Relaxed surfaces of LiF2 (Pnnm)

Miller indices refer to the conventional cell with roughly a = 3.8 Å, b = 4.9 Å, c = 2.9 Å. A slab's termination, or an adsorbate's site, needn't be the most stable one. Unless it was free, the lattice is the bulk crystal's, which may come from another functional.

A (121) slab (28 F and 14 Li atoms, net moment 10 μB), relaxed in r2SCAN+rVV10:
42
Lattice="4.933 0 0 -1.3142 6.7495 0 0 0 26.0691" pbc="T T F"
F -0.892 5.43 7.096
F 2.623 6.308 7.565
F 2.663 0.602 8.02
Li -0.457 3.786 8.139
Li 0.853 0.15 8.234
F 0.08 1.839 8.732
F 2.846 3.5 8.754
F 0.652 4.475 9.494
Li 3.094 1.876 9.58
Li 2.508 5.005 9.753
F -0.689 5.88 9.813
F 1.211 1.799 10.325
F 3.176 0.007 10.559
F 3.739 2.683 11.269
Li 0.656 3.415 11.325
Li 1.313 0.055 11.372
F 2.481 4.14 11.493
F 4.371 0.136 12.088
F 0.056 5.037 12.278
F 1.932 1.013 12.953
Li 3.781 1.751 13.035
Li 3.124 5.125 13.035
F 0.696 2.488 13.116
F 1.258 5.214 13.792
F 3.191 3.365 13.981
F -1.167 6.11 14.576
Li 1.972 0.086 14.744
Li 1.315 3.446 14.697
F 3.822 0.818 14.8
F -0.548 3.494 15.51
F 1.417 1.702 15.744
F 2.003 4.371 16.256
Li 3.74 5.246 16.316
Li 4.467 1.625 16.489
F 0.662 5.776 16.575
F 4.715 0.001 17.315
F 2.548 1.662 17.337
Li 1.776 3.351 17.835
Li 1.771 6.464 17.93
F -0.035 2.899 18.049
F 3.624 3.942 18.504
F 2.206 4.821 18.973

A (011) slab (20 F and 10 Li atoms, net moment 6 μB), relaxed in r2SCAN+rVV10:
30
Lattice="3.9254 0 0 0 5.6457 0 0 0 26.1133" pbc="T T F"
F 3.458 2.558 7.074
F 1.822 5.4 7.395
Li 2.198 1.599 7.985
Li 3.347 4.124 8.056
F 0.599 0.201 8.47
F 0.951 2.903 8.473
F 3.251 0.865 9.499
F 2.717 3.751 9.701
Li 0.078 2.61 10.416
Li 2.256 5.231 10.67
F 1.347 1.222 11.318
F 0.941 4.023 11.462
F 2.886 2.15 12.074
F 3.353 4.988 12.202
Li 0.198 0.929 13.012
Li 2.161 3.689 13.074
F 1.39 5.276 13.884
F 0.923 2.468 14.012
F 2.904 0.595 14.623
F 3.31 3.397 14.768
Li 0.293 5.033 15.416
Li 2.041 2.008 15.67
F 0.754 0.867 16.384
F 1.288 3.754 16.586
F 2.913 1.715 17.612
F 2.562 4.418 17.615
Li 1.384 0.495 18.03
Li 0.235 3.02 18.1
F 3.784 4.864 18.691
F 1.495 2.06 19.012

A (010) slab (12 F and 6 Li atoms, net moment 6 μB), relaxed in r2SCAN+rVV10:
18
Lattice="2.9876 0 0 0 3.9254 0 0 0 27.2112" pbc="T T F"
F 1.494 1.101 7.013
Li 0 0.009 7.714
F 1.494 2.688 8.142
F 0 0.79 9.449
Li 1.494 1.989 9.993
F 0 3.166 10.603
F 1.494 1.217 11.817
Li 0 0.024 12.41
F 1.494 2.755 12.995
F 0 0.792 14.216
Li 1.494 1.986 14.801
F 0 3.18 15.394
F 1.494 1.203 16.609
Li 0 0.027 17.218
F 1.494 2.752 17.762
F 0 0.725 19.069
Li 1.494 1.972 19.498
F 0 3.063 20.199

A (111) slab (40 F and 20 Li atoms, net moment 16 μB), relaxed in r2SCAN+rVV10:
60
Lattice="4.933 0 0 -1.3142 10.6959 0 0 0 24.7078" pbc="T T F"
Li 4.724 0.234 7.386
F 2.991 0.321 7.643
F 4.021 5.867 7.575
F 2.707 6.816 7.813
F 4.255 2.915 7.892
F 1.37 8.01 8.021
Li 2.552 2.032 8.232
F 0.653 1.535 8.278
Li -0.377 7.576 8.285
F 3.756 9.33 8.326
F 1.797 3.924 8.492
Li 1.767 9.693 8.979
Li -0.068 4.268 9.127
F -0.049 9.938 9.79
F 3.025 4.593 9.853
F -0.658 7.173 10.11
Li 0.666 1.112 10.243
F 2.52 1.787 10.15
F 0.619 5.724 10.28
Li 2.489 6.394 10.261
F 3.761 0.316 10.369
F 0.024 2.924 10.625
F 1.88 8.261 10.554
Li 3.102 3.258 11.293
Li 0.02 8.582 11.301
F 1.244 3.561 11.987
F 3.074 8.885 11.959
F 0.692 0.76 12.214
F 2.492 6.099 12.204
Li 3.781 0.032 12.354
Li 0.657 5.38 12.354
F 3.756 4.661 12.504
F 0.622 10 12.494
F 3.173 1.875 12.748
F 0.07 7.198 12.721
Li 1.295 2.177 13.407
Li 3.145 7.502 13.415
F 1.291 7.835 14.083
F 4.367 2.499 14.154
F 2.486 10.444 14.339
Li 3.758 4.366 14.447
F 0.695 5.036 14.428
Li 0.648 9.647 14.465
F 1.973 3.586 14.598
F 3.727 8.972 14.558
F 1.363 0.821 14.917
F 3.222 6.166 14.855
Li 1.382 6.491 15.581
Li 4.48 1.067 15.729
F -0.483 6.835 16.216
F 2.491 1.429 16.381
Li 1.691 3.183 16.423
F 0.662 9.224 16.43
Li 3.695 8.728 16.475
F -0.055 2.75 16.686
F 1.992 7.845 16.816
F 3.54 3.943 16.895
F 2.226 4.893 17.133
F 3.256 10.439 17.064
Li 1.523 10.526 17.322
